Relaxed structures: Pm-3m NbIr3(100) on C2/m Hf2Te(001)

4 cells of NbIr3(100) on 2 of Hf2Te(001), with [010] along [010]; the film is strained by −2.5% and −3.9% in the plane and +2.5% along its normal. The learned potential PET-MAD placed the film on the substrate, for up to three pairs of terminations. DFT then relaxed up to 6 Å on each side of the interface, with the rest of the substrate held and the rest of the film rigid, and the same atoms of each slab alone.

The interface (32 Hf, 36 Ir, 12 Nb and 16 Te atoms), relaxed in r2SCAN+rVV10:
96
Lattice="3.7347 0 0 0 15.1567 0 0 0 43.2" pbc="T T F"
Te 0 2.062 6.766
Te 1.868 9.641 6.766
Hf 1.865 4.18 7.162
Hf 3.733 11.758 7.162
Te 0.002 6.34 7.448
Te 1.869 13.918 7.448
Hf 1.867 1.331 8.981
Hf 0 8.909 8.981
Hf 3.734 3.804 9.425
Hf 1.866 11.383 9.425
Hf 1.868 6.261 9.78
Hf 0 13.84 9.78
Hf 0 1.228 11.338
Hf 1.867 8.806 11.338
Hf 1.867 3.679 11.739
Hf 0 11.257 11.739
Hf 0 6.121 12.145
Hf 1.867 13.699 12.145
Te 1.867 1.16 13.599
Te 0 8.738 13.599
Hf 0 3.266 14.311
Te 1.867 5.481 14.287
Hf 1.867 10.844 14.311
Te 0 13.06 14.287
Te 0 1.948 16.882
Hf 1.867 4.164 16.858
Te 1.867 9.527 16.882
Hf 0 11.743 16.858
Te 0 6.27 17.57
Te 1.867 13.848 17.57
Hf 1.867 1.309 19.024
Hf 0 8.887 19.024
Hf 0 3.751 19.43
Hf 1.867 11.329 19.43
Hf 1.867 6.202 19.831
Hf 0 13.78 19.831
Hf 3.689 1.276 21.415
Hf 1.915 8.854 21.415
Hf 1.82 3.718 21.773
Hf 0.049 11.296 21.772
Hf 3.675 6.212 22.12
Hf 1.929 13.791 22.12
Te 1.797 1.139 23.765
Te 0.075 8.716 23.765
Te 1.754 5.578 24.223
Te 0.117 13.156 24.221
Hf 3.506 3.297 24.415
Hf 2.1 10.875 24.41
Ir 2.815 1.197 26.535
Ir 2.806 8.774 26.537
Ir 0.996 3.081 26.64
Ir 2.841 4.957 26.62
Ir 0.946 6.869 26.613
Ir 0.889 10.659 26.641
Ir 2.779 12.535 26.619
Ir 0.941 14.449 26.613
Nb 0.942 1.169 28.462
Nb 0.959 4.991 28.497
Nb 0.944 8.747 28.462
Nb 0.927 12.57 28.497
Ir 2.854 3.077 28.575
Ir 2.822 6.878 28.562
Ir 2.767 10.656 28.576
Ir 2.799 14.456 28.562
Ir 2.816 1.188 30.549
Ir 2.805 8.766 30.549
Ir 0.952 3.079 30.573
Ir 2.82 4.974 30.56
Ir 0.942 6.872 30.555
Ir 0.934 10.657 30.573
Ir 2.801 12.552 30.56
Ir 0.944 14.45 30.555
Nb 0.943 1.186 32.513
Ir 2.81 3.08 32.548
Nb 0.943 4.975 32.513
Ir 2.81 6.869 32.548
Nb 0.943 8.764 32.513
Ir 2.81 10.658 32.548
Nb 0.943 12.553 32.513
Ir 2.81 14.447 32.548
Ir 2.812 1.185 34.534
Ir 0.945 3.078 34.537
Ir 2.812 4.974 34.534
Ir 0.945 6.867 34.537
Ir 2.812 8.763 34.534
Ir 0.945 10.656 34.537
Ir 2.812 12.552 34.534
Ir 0.945 14.445 34.537
Nb 0.949 1.183 36.539
Ir 2.812 3.077 36.465
Nb 0.949 4.973 36.539
Ir 2.812 6.866 36.465
Nb 0.949 8.762 36.539
Ir 2.812 10.655 36.465
Nb 0.949 12.551 36.539
Ir 2.812 14.445 36.465

The strained slab of Pm-3m NbIr3(100) alone (36 Ir and 12 Nb atoms), relaxed in r2SCAN+rVV10:
48
Lattice="3.7347 0 0 0 15.1567 0 0 0 23.04" pbc="T T F"
Ir 2.812 1.142 6.562
Ir 0.945 3.037 6.555
Ir 2.812 4.931 6.562
Ir 0.945 6.826 6.555
Ir 2.812 8.72 6.562
Ir 0.945 10.615 6.555
Ir 2.812 12.51 6.562
Ir 0.945 14.404 6.555
Nb 0.945 1.142 8.393
Nb 0.945 4.931 8.393
Nb 0.945 8.72 8.393
Nb 0.945 12.51 8.393
Ir 2.812 3.037 8.508
Ir 2.812 6.826 8.508
Ir 2.812 10.615 8.508
Ir 2.812 14.404 8.508
Ir 2.812 1.142 10.473
Ir 0.945 3.037 10.475
Ir 2.812 4.931 10.473
Ir 0.945 6.826 10.475
Ir 2.812 8.72 10.473
Ir 0.945 10.615 10.475
Ir 2.812 12.509 10.473
Ir 0.945 14.404 10.475
Nb 0.945 1.142 12.434
Nb 0.945 4.932 12.434
Nb 0.945 8.721 12.434
Nb 0.945 12.51 12.434
Ir 2.812 3.037 12.47
Ir 2.812 6.826 12.47
Ir 2.812 10.615 12.47
Ir 2.812 14.404 12.47
Ir 2.813 1.141 14.456
Ir 0.947 3.034 14.458
Ir 2.813 4.931 14.456
Ir 0.947 6.824 14.458
Ir 2.813 8.72 14.456
Ir 0.947 10.613 14.458
Ir 2.813 12.509 14.456
Ir 0.947 14.402 14.458
Ir 2.814 3.034 16.387
Ir 2.814 6.823 16.387
Ir 2.814 10.612 16.387
Ir 2.814 14.401 16.387
Nb 0.951 1.14 16.46
Nb 0.951 4.929 16.46
Nb 0.951 8.718 16.46
Nb 0.951 12.508 16.46

The interface (32 Hf, 36 Ir, 12 Nb and 16 Te atoms), relaxed in r2SCAN+rVV10:
96
Lattice="3.7347 0 0 0 15.1567 0 0 0 43.2" pbc="T T F"
Te 0 2.062 6.661
Te 1.868 9.641 6.661
Hf 1.865 4.18 7.057
Hf 3.733 11.758 7.057
Te 0.002 6.34 7.343
Te 1.869 13.918 7.343
Hf 1.867 1.331 8.875
Hf 0 8.909 8.875
Hf 3.734 3.804 9.319
Hf 1.866 11.383 9.319
Hf 1.868 6.261 9.674
Hf 0 13.84 9.674
Hf 0 1.228 11.232
Hf 1.867 8.806 11.232
Hf 1.867 3.679 11.633
Hf 0 11.257 11.633
Hf 0 6.121 12.039
Hf 1.867 13.699 12.039
Te 1.867 1.16 13.493
Te 0 8.738 13.493
Hf 0 3.266 14.206
Te 1.867 5.481 14.181
Hf 1.867 10.844 14.206
Te 0 13.06 14.181
Te 0 1.948 16.777
Hf 1.867 4.164 16.752
Te 1.867 9.527 16.777
Hf 0 11.743 16.752
Te 0 6.27 17.465
Te 1.867 13.848 17.465
Hf 1.867 1.309 18.918
Hf 0 8.887 18.918
Hf 0 3.751 19.325
Hf 1.867 11.329 19.325
Hf 1.867 6.202 19.726
Hf 0 13.78 19.726
Hf 0 1.255 21.272
Hf 1.867 8.857 21.291
Hf 1.867 3.684 21.637
Hf 0 11.294 21.75
Hf 0 6.231 21.997
Hf 1.867 13.752 22.08
Te 1.867 1.176 23.563
Te 0 8.769 23.614
Te 1.867 5.534 24.014
Hf 3.734 3.303 24.288
Te 3.734 13.169 24.336
Hf 1.867 10.859 24.352
Nb 1.865 1.235 26.605
Nb 1.865 8.726 26.648
Nb 1.865 4.969 26.712
Ir 3.732 10.626 26.696
Nb 1.865 12.553 26.719
Ir 3.733 14.471 26.739
Ir 3.733 3.091 26.826
Ir 3.732 6.887 26.826
Ir 3.733 1.154 28.678
Ir 1.865 3.061 28.716
Ir 3.732 4.969 28.747
Ir 1.865 6.86 28.723
Ir 3.732 8.77 28.7
Ir 1.865 10.651 28.687
Ir 3.733 12.542 28.682
Ir 1.865 14.447 28.694
Nb 1.865 1.171 30.717
Ir 3.732 3.064 30.722
Nb 1.865 4.967 30.726
Ir 3.732 6.869 30.723
Nb 1.865 8.763 30.721
Ir 3.732 10.655 30.705
Nb 1.865 12.544 30.709
Ir 3.732 14.433 30.705
Ir 3.732 1.178 32.694
Ir 1.865 3.071 32.699
Ir 3.732 4.967 32.694
Ir 1.865 6.86 32.699
Ir 3.732 8.756 32.694
Ir 1.865 10.65 32.699
Ir 3.732 12.545 32.694
Ir 1.865 14.439 32.699
Nb 1.866 1.178 34.741
Ir 3.733 3.072 34.698
Nb 1.866 4.967 34.741
Ir 3.733 6.861 34.698
Nb 1.866 8.756 34.741
Ir 3.733 10.651 34.698
Nb 1.866 12.545 34.741
Ir 3.733 14.44 34.698
Ir 0 1.177 36.598
Ir 1.868 3.072 36.602
Ir 0 4.966 36.598
Ir 1.868 6.861 36.602
Ir 0 8.756 36.598
Ir 1.868 10.651 36.602
Ir 0 12.545 36.598
Ir 1.868 14.44 36.602

The strained slab of Pm-3m NbIr3(100) alone (36 Ir and 12 Nb atoms), relaxed in r2SCAN+rVV10:
48
Lattice="3.7347 0 0 0 15.1567 0 0 0 23.04" pbc="T T F"
Nb 1.864 1.146 6.55
Ir 3.729 3.041 6.649
Nb 1.864 4.936 6.55
Ir 3.729 6.83 6.649
Nb 1.864 8.725 6.55
Ir 3.729 10.62 6.649
Nb 1.864 12.514 6.55
Ir 3.729 14.409 6.649
Ir 1.863 3.041 8.55
Ir 1.863 6.83 8.55
Ir 1.863 10.619 8.55
Ir 1.863 14.408 8.55
Ir 3.73 1.147 8.588
Ir 3.73 4.936 8.588
Ir 3.73 8.725 8.588
Ir 3.73 12.514 8.588
Nb 1.863 1.147 10.571
Ir 3.73 3.041 10.573
Nb 1.863 4.936 10.571
Ir 3.73 6.83 10.573
Nb 1.863 8.725 10.571
Ir 3.73 10.619 10.573
Nb 1.863 12.514 10.571
Ir 3.73 14.409 10.573
Ir 3.73 1.147 12.549
Ir 3.73 4.936 12.549
Ir 3.73 8.725 12.549
Ir 3.73 12.514 12.549
Ir 1.863 3.041 12.554
Ir 1.863 6.83 12.554
Ir 1.863 10.619 12.554
Ir 1.863 14.408 12.554
Nb 1.863 1.147 14.595
Ir 3.731 3.041 14.553
Nb 1.863 4.936 14.595
Ir 3.731 6.831 14.553
Nb 1.863 8.726 14.595
Ir 3.731 10.62 14.553
Nb 1.863 12.515 14.595
Ir 3.731 14.409 14.553
Ir 3.733 1.147 16.452
Ir 1.866 3.042 16.456
Ir 3.733 4.936 16.452
Ir 1.866 6.831 16.456
Ir 3.733 8.725 16.452
Ir 1.866 10.62 16.456
Ir 3.733 12.514 16.452
Ir 1.866 14.409 16.456
